Relaxed structures: P63mc CdBr2(0001) [4H polytype] on P4mm PbTiO3(100)

6 cells of CdBr2(0001) on 5 of PbTiO3(100), with [11-20] along [010]; the film is strained by −0.3% and −2.4% in the plane and +1.9% along its normal. The learned potential PET-MAD placed the film on the substrate, for up to three pairs of terminations. DFT then relaxed up to 6 Å on each side of the interface, with the rest of the substrate held and the rest of the film rigid, and the same atoms of each slab alone.

The interface (48 Br, 24 Cd, 75 O, 25 Pb and 25 Ti atoms), relaxed in r2SCAN+rVV10:
197
Lattice="3.8953 0 0 0 20.6647 0 0 0 57.6" pbc="T T F"
O 0.003 2.51 7.25
O 0.003 6.643 7.25
O 0.003 10.776 7.25
O 0.003 14.909 7.25
O 0.003 19.042 7.25
O 1.948 0.468 7.36
Ti 1.946 2.236 7.438
O 1.948 4.601 7.36
Ti 1.946 6.369 7.438
O 1.948 8.734 7.36
Ti 1.946 10.502 7.438
O 1.948 12.867 7.36
Ti 1.946 14.635 7.438
O 1.948 16.999 7.36
Ti 1.946 18.768 7.438
Pb 0 0.076 9.103
Pb 0 4.209 9.103
Pb 0 8.342 9.103
Pb 0 12.475 9.103
Pb 0 16.608 9.103
O 1.948 2.512 9.248
O 1.948 6.645 9.248
O 1.948 10.778 9.248
O 1.948 14.911 9.248
O 1.948 19.044 9.248
O 1.946 0.462 11.214
Ti 1.941 2.227 11.233
O 0.001 2.549 11.211
O 1.946 4.594 11.214
Ti 1.941 6.36 11.233
O 0.001 6.682 11.211
O 1.946 8.727 11.214
Ti 1.941 10.492 11.233
O 0.001 10.815 11.211
O 1.946 12.86 11.214
Ti 1.941 14.626 11.233
O 0.001 14.948 11.211
O 1.946 16.993 11.214
Ti 1.941 18.758 11.233
O 0.001 19.081 11.211
Pb 0 0.016 13.147
O 1.948 2.542 13.147
Pb 0 4.149 13.147
O 1.948 6.676 13.147
Pb 0 8.282 13.147
O 1.948 10.808 13.147
Pb 0 12.415 13.147
O 1.948 14.941 13.147
Pb 0 16.548 13.147
O 1.948 19.074 13.147
O 1.948 0.443 15.095
Ti 1.948 2.231 15.095
O 0 2.542 15.095
O 1.948 4.576 15.095
Ti 1.948 6.364 15.095
O 0 6.676 15.095
O 1.948 8.709 15.095
Ti 1.948 10.496 15.095
O 0 10.808 15.095
O 1.948 12.842 15.095
Ti 1.948 14.629 15.095
O 0 14.941 15.095
O 1.948 16.975 15.095
Ti 1.948 18.762 15.095
O 0 19.074 15.095
Pb 0 0.016 17.042
O 1.948 2.542 17.042
Pb 0 4.149 17.042
O 1.948 6.676 17.042
Pb 0 8.282 17.042
O 1.948 10.808 17.042
Pb 0 12.415 17.042
O 1.948 14.941 17.042
Pb 0 16.548 17.042
O 1.948 19.074 17.042
O 1.948 0.443 18.99
Ti 1.948 2.231 18.99
O 0 2.542 18.99
O 1.948 4.576 18.99
Ti 1.948 6.364 18.99
O 0 6.676 18.99
O 1.948 8.709 18.99
Ti 1.948 10.496 18.99
O 0 10.808 18.99
O 1.948 12.842 18.99
Ti 1.948 14.629 18.99
O 0 14.941 18.99
O 1.948 16.975 18.99
Ti 1.948 18.762 18.99
O 0 19.074 18.99
O 1.947 2.542 20.922
Pb 0.001 4.115 20.901
O 1.948 6.697 20.921
Pb 0.002 8.266 20.899
O 1.947 10.81 20.927
Pb 3.894 12.384 20.905
O 1.947 14.954 20.917
Pb 3.893 16.526 20.897
O 1.95 19.086 20.927
Pb 0.003 20.657 20.906
O 1.946 0.422 22.94
Ti 1.949 2.206 22.933
O 0 2.56 22.876
O 1.948 4.569 22.893
Ti 1.95 6.352 22.915
O 0.001 6.71 22.888
O 1.943 8.7 22.937
Ti 1.946 10.484 22.938
O 3.894 10.838 22.898
O 1.946 12.822 22.909
Ti 1.943 14.604 22.911
O 3.893 14.961 22.869
O 1.954 16.963 22.912
Ti 1.953 18.747 22.932
O 0.005 19.1 22.9
Pb 3.894 4 24.718
Pb 3.878 16.361 24.733
O 1.946 2.589 24.772
O 1.949 6.687 24.77
Pb 0.014 8.089 24.766
O 1.946 10.85 24.787
Pb 3.891 12.244 24.763
O 1.942 14.962 24.756
O 1.957 19.082 24.79
Pb 0.019 20.481 24.78
Br 2.111 14.367 28.026
Br 2.096 0.626 28.104
Br 2.098 7.464 28.116
Br 0.153 10.9 28.056
Br 0.162 17.851 28.064
Br 0.16 4.034 28.188
Cd 0.158 13.225 29.63
Cd 2.111 16.657 29.635
Cd 0.151 6.347 29.746
Cd 2.103 9.774 29.663
Cd 0.152 20.112 29.687
Cd 2.105 2.874 29.765
Br 2.104 12.077 31.226
Br 0.163 15.512 31.224
Br 0.155 1.707 31.323
Br 2.101 5.186 31.326
Br 0.156 8.649 31.281
Br 2.103 18.936 31.254
Br 2.107 0.546 34.434
Br 0.159 3.99 34.434
Br 2.107 7.434 34.434
Br 0.159 10.879 34.434
Br 2.107 14.323 34.434
Br 0.159 17.767 34.434
Cd 0.157 1.697 36.03
Cd 2.105 5.141 36.03
Cd 0.157 8.585 36.03
Cd 2.105 12.029 36.03
Cd 0.157 15.474 36.03
Cd 2.105 18.918 36.03
Br 2.105 2.849 37.631
Br 0.157 6.293 37.631
Br 2.105 9.737 37.631
Br 0.157 13.181 37.631
Br 2.105 16.625 37.631
Br 0.157 20.069 37.631
Br 2.1 0.557 40.86
Br 0.153 4.002 40.86
Br 2.1 7.446 40.86
Br 0.153 10.89 40.86
Br 2.1 14.334 40.86
Br 0.153 17.778 40.86
Cd 2.102 2.851 42.458
Cd 0.154 6.295 42.458
Cd 2.102 9.739 42.458
Cd 0.154 13.184 42.458
Cd 2.102 16.628 42.458
Cd 0.154 20.072 42.458
Br 0.154 1.699 44.058
Br 2.102 5.143 44.058
Br 0.154 8.588 44.058
Br 2.102 12.032 44.058
Br 0.154 15.476 44.058
Br 2.102 18.92 44.058
Br 2.106 0.532 47.209
Br 0.158 3.977 47.209
Br 2.106 7.421 47.209
Br 0.158 10.865 47.209
Br 2.106 14.309 47.209
Br 0.158 17.753 47.209
Cd 0.157 1.685 48.795
Cd 2.104 5.129 48.795
Cd 0.157 8.573 48.795
Cd 2.104 12.018 48.795
Cd 0.157 15.462 48.795
Cd 2.104 18.906 48.795
Br 2.104 2.839 50.389
Br 0.157 6.283 50.389
Br 2.104 9.727 50.389
Br 0.157 13.171 50.389
Br 2.104 16.616 50.389
Br 0.157 20.06 50.389

The strained slab of P63mc CdBr2(0001) [4H polytype] alone (48 Br and 24 Cd atoms), relaxed in r2SCAN+rVV10:
72
Lattice="3.8953 0 0 0 20.6647 0 0 0 35.84" pbc="T T F"
Br 2.12 0.575 6.764
Br 0.172 4.018 6.764
Br 2.12 7.462 6.764
Br 0.172 10.907 6.764
Br 2.12 14.351 6.763
Br 0.172 17.795 6.764
Cd 2.121 2.867 8.356
Cd 0.174 6.31 8.356
Cd 2.122 9.755 8.355
Cd 0.174 13.2 8.356
Cd 2.121 16.643 8.356
Cd 0.174 20.087 8.356
Br 0.173 1.714 9.943
Br 2.12 5.158 9.944
Br 0.173 8.602 9.943
Br 2.121 12.046 9.943
Br 0.173 15.491 9.943
Br 2.121 18.935 9.943
Br 2.123 0.553 13.122
Br 0.176 3.997 13.122
Br 2.123 7.441 13.122
Br 0.176 10.886 13.122
Br 2.123 14.33 13.122
Br 0.176 17.774 13.122
Cd 0.174 1.704 14.718
Cd 2.122 5.148 14.718
Cd 0.174 8.592 14.718
Cd 2.122 12.037 14.718
Cd 0.174 15.481 14.718
Cd 2.122 18.925 14.718
Br 2.122 2.856 16.319
Br 0.174 6.3 16.319
Br 2.122 9.744 16.319
Br 0.174 13.188 16.319
Br 2.122 16.632 16.319
Br 0.174 20.076 16.319
Br 2.117 0.565 19.547
Br 0.169 4.009 19.547
Br 2.117 7.453 19.547
Br 0.169 10.897 19.547
Br 2.117 14.341 19.547
Br 0.169 17.785 19.547
Cd 2.119 2.858 21.146
Cd 0.171 6.302 21.146
Cd 2.119 9.746 21.146
Cd 0.171 13.191 21.146
Cd 2.119 16.635 21.146
Cd 0.171 20.079 21.146
Br 0.171 1.706 22.745
Br 2.119 5.15 22.745
Br 0.171 8.595 22.745
Br 2.119 12.039 22.745
Br 0.171 15.483 22.745
Br 2.119 18.927 22.745
Br 2.123 0.539 25.897
Br 0.175 3.984 25.897
Br 2.123 7.428 25.897
Br 0.175 10.872 25.897
Br 2.123 14.316 25.897
Br 0.175 17.76 25.897
Cd 0.174 1.692 27.483
Cd 2.121 5.136 27.483
Cd 0.174 8.58 27.483
Cd 2.121 12.024 27.483
Cd 0.174 15.469 27.483
Cd 2.121 18.913 27.483
Br 2.121 2.846 29.077
Br 0.173 6.29 29.077
Br 2.121 9.734 29.077
Br 0.173 13.178 29.077
Br 2.121 16.623 29.077
Br 0.173 20.067 29.077

The interface (48 Br, 24 Cd, 75 O, 25 Pb and 25 Ti atoms), relaxed in r2SCAN+rVV10:
197
Lattice="3.8953 0 0 0 20.6647 0 0 0 56" pbc="T T F"
O 1.945 2.581 6.625
Pb 0.01 3.959 6.637
O 1.945 6.714 6.625
Pb 0.01 8.092 6.637
O 1.945 10.847 6.625
Pb 0.01 12.225 6.637
O 1.945 14.98 6.625
Pb 0.01 16.358 6.637
O 1.945 19.113 6.625
Pb 0.01 20.491 6.637
O 1.941 0.439 8.486
Ti 1.952 2.214 8.473
O 3.893 2.579 8.505
O 1.941 4.572 8.486
Ti 1.952 6.347 8.473
O 3.893 6.712 8.505
O 1.941 8.704 8.486
Ti 1.952 10.479 8.473
O 3.893 10.844 8.505
O 1.941 12.838 8.486
Ti 1.952 14.613 8.473
O 3.893 14.977 8.505
O 1.941 16.97 8.486
Ti 1.952 18.745 8.473
O 3.893 19.11 8.505
O 1.944 2.558 10.477
Pb 0.008 4.118 10.501
O 1.944 6.691 10.477
Pb 0.008 8.251 10.501
O 1.944 10.824 10.477
Pb 0.008 12.384 10.501
O 1.944 14.957 10.477
Pb 0.008 16.517 10.501
O 1.944 19.09 10.477
Pb 0.008 20.65 10.501
O 1.948 0.443 12.411
Ti 1.948 2.231 12.411
O 0 2.542 12.411
O 1.948 4.576 12.411
Ti 1.948 6.364 12.411
O 0 6.676 12.411
O 1.948 8.709 12.411
Ti 1.948 10.496 12.411
O 0 10.808 12.411
O 1.948 12.842 12.411
Ti 1.948 14.629 12.411
O 0 14.941 12.411
O 1.948 16.975 12.411
Ti 1.948 18.762 12.411
O 0 19.074 12.411
Pb 0 0.016 14.359
O 1.948 2.542 14.359
Pb 0 4.149 14.359
O 1.948 6.676 14.359
Pb 0 8.282 14.359
O 1.948 10.808 14.359
Pb 0 12.415 14.359
O 1.948 14.941 14.359
Pb 0 16.548 14.359
O 1.948 19.074 14.359
O 1.948 0.443 16.306
Ti 1.948 2.231 16.306
O 0 2.542 16.306
O 1.948 4.576 16.306
Ti 1.948 6.364 16.306
O 0 6.676 16.306
O 1.948 8.709 16.306
Ti 1.948 10.496 16.306
O 0 10.808 16.306
O 1.948 12.842 16.306
Ti 1.948 14.629 16.306
O 0 14.941 16.306
O 1.948 16.975 16.306
Ti 1.948 18.762 16.306
O 0 19.074 16.306
Pb 0 0.016 18.254
O 1.948 2.542 18.254
Pb 0 4.149 18.254
O 1.948 6.676 18.254
Pb 0 8.282 18.254
O 1.948 10.808 18.254
Pb 0 12.415 18.254
O 1.948 14.941 18.254
Pb 0 16.548 18.254
O 1.948 19.074 18.254
Ti 1.947 6.314 20.149
O 1.947 0.476 20.203
Ti 1.947 2.26 20.191
O 3.894 2.525 20.199
O 1.947 4.559 20.187
O 0.001 6.68 20.177
O 1.948 8.758 20.2
Ti 1.948 10.541 20.179
O 0 10.808 20.215
O 1.947 12.833 20.193
Ti 1.947 14.6 20.172
O 0 14.927 20.177
O 1.948 16.999 20.196
Ti 1.947 18.758 20.152
O 0 19.095 20.201
O 1.952 6.696 22.086
Pb 3.893 8.365 22.097
O 1.948 19.115 22.123
Pb 3.895 0.106 22.169
O 1.945 2.45 22.219
O 1.946 10.752 22.211
O 1.948 14.895 22.151
Pb 3.894 16.649 22.302
Pb 0 12.471 22.43
Pb 3.89 4.231 22.488
Ti 1.937 6.484 23.899
O 1.949 17.03 23.943
Ti 1.944 18.818 23.924
Ti 1.946 2.161 24.033
O 1.95 4.692 24.034
O 0.008 6.674 23.991
Ti 1.951 10.42 24.019
Ti 1.946 14.693 23.96
O 1.946 0.414 24.137
O 1.952 8.665 24.077
O 1.945 12.923 24.082
O 0 14.976 24.142
O 0.002 19.027 24.084
O 3.891 2.51 24.208
O 3.892 10.763 24.199
Br 1.881 3.067 27.051
Br 3.802 6.541 27.127
Br 1.873 10.033 27.096
Br 3.817 13.431 27.125
Br 1.867 16.854 27.14
Br 3.821 20.282 27.109
Cd 3.824 1.895 28.635
Cd 1.865 5.378 28.701
Cd 3.812 8.842 28.679
Cd 1.87 12.317 28.716
Cd 3.816 15.712 28.721
Cd 1.872 19.162 28.727
Br 3.819 4.199 30.244
Br 1.873 0.81 30.279
Br 1.861 7.688 30.269
Br 3.818 11.107 30.28
Br 1.869 14.57 30.329
Br 3.819 18.011 30.314
Br 1.869 3.049 33.448
Br 3.816 6.493 33.448
Br 1.869 9.937 33.448
Br 3.816 13.381 33.448
Br 1.869 16.825 33.448
Br 3.816 20.269 33.448
Cd 1.867 0.755 35.044
Cd 3.814 4.199 35.044
Cd 1.867 7.644 35.044
Cd 3.814 11.088 35.044
Cd 1.867 14.532 35.044
Cd 3.814 17.976 35.044
Br 3.815 1.907 36.646
Br 1.867 5.351 36.646
Br 3.815 8.795 36.646
Br 1.867 12.239 36.646
Br 3.815 15.684 36.646
Br 1.867 19.128 36.646
Br 1.862 3.06 39.874
Br 3.81 6.504 39.874
Br 1.862 9.948 39.874
Br 3.81 13.392 39.874
Br 1.862 16.836 39.874
Br 3.81 20.28 39.874
Cd 3.811 1.909 41.473
Cd 1.864 5.354 41.473
Cd 3.811 8.798 41.473
Cd 1.864 12.242 41.473
Cd 3.811 15.686 41.473
Cd 1.864 19.13 41.473
Br 1.864 0.757 43.072
Br 3.811 4.202 43.072
Br 1.864 7.646 43.072
Br 3.811 11.09 43.072
Br 1.864 14.534 43.072
Br 3.811 17.978 43.072
Br 1.868 3.035 46.224
Br 3.815 6.479 46.224
Br 1.868 9.923 46.224
Br 3.815 13.367 46.224
Br 1.868 16.811 46.224
Br 3.815 20.255 46.224
Cd 1.866 0.743 47.81
Cd 3.814 4.187 47.81
Cd 1.866 7.632 47.81
Cd 3.814 11.076 47.81
Cd 1.866 14.52 47.81
Cd 3.814 17.964 47.81
Br 3.814 1.897 49.403
Br 1.866 5.341 49.403
Br 3.814 8.786 49.403
Br 1.866 12.23 49.403
Br 3.814 15.674 49.403
Br 1.866 19.118 49.403
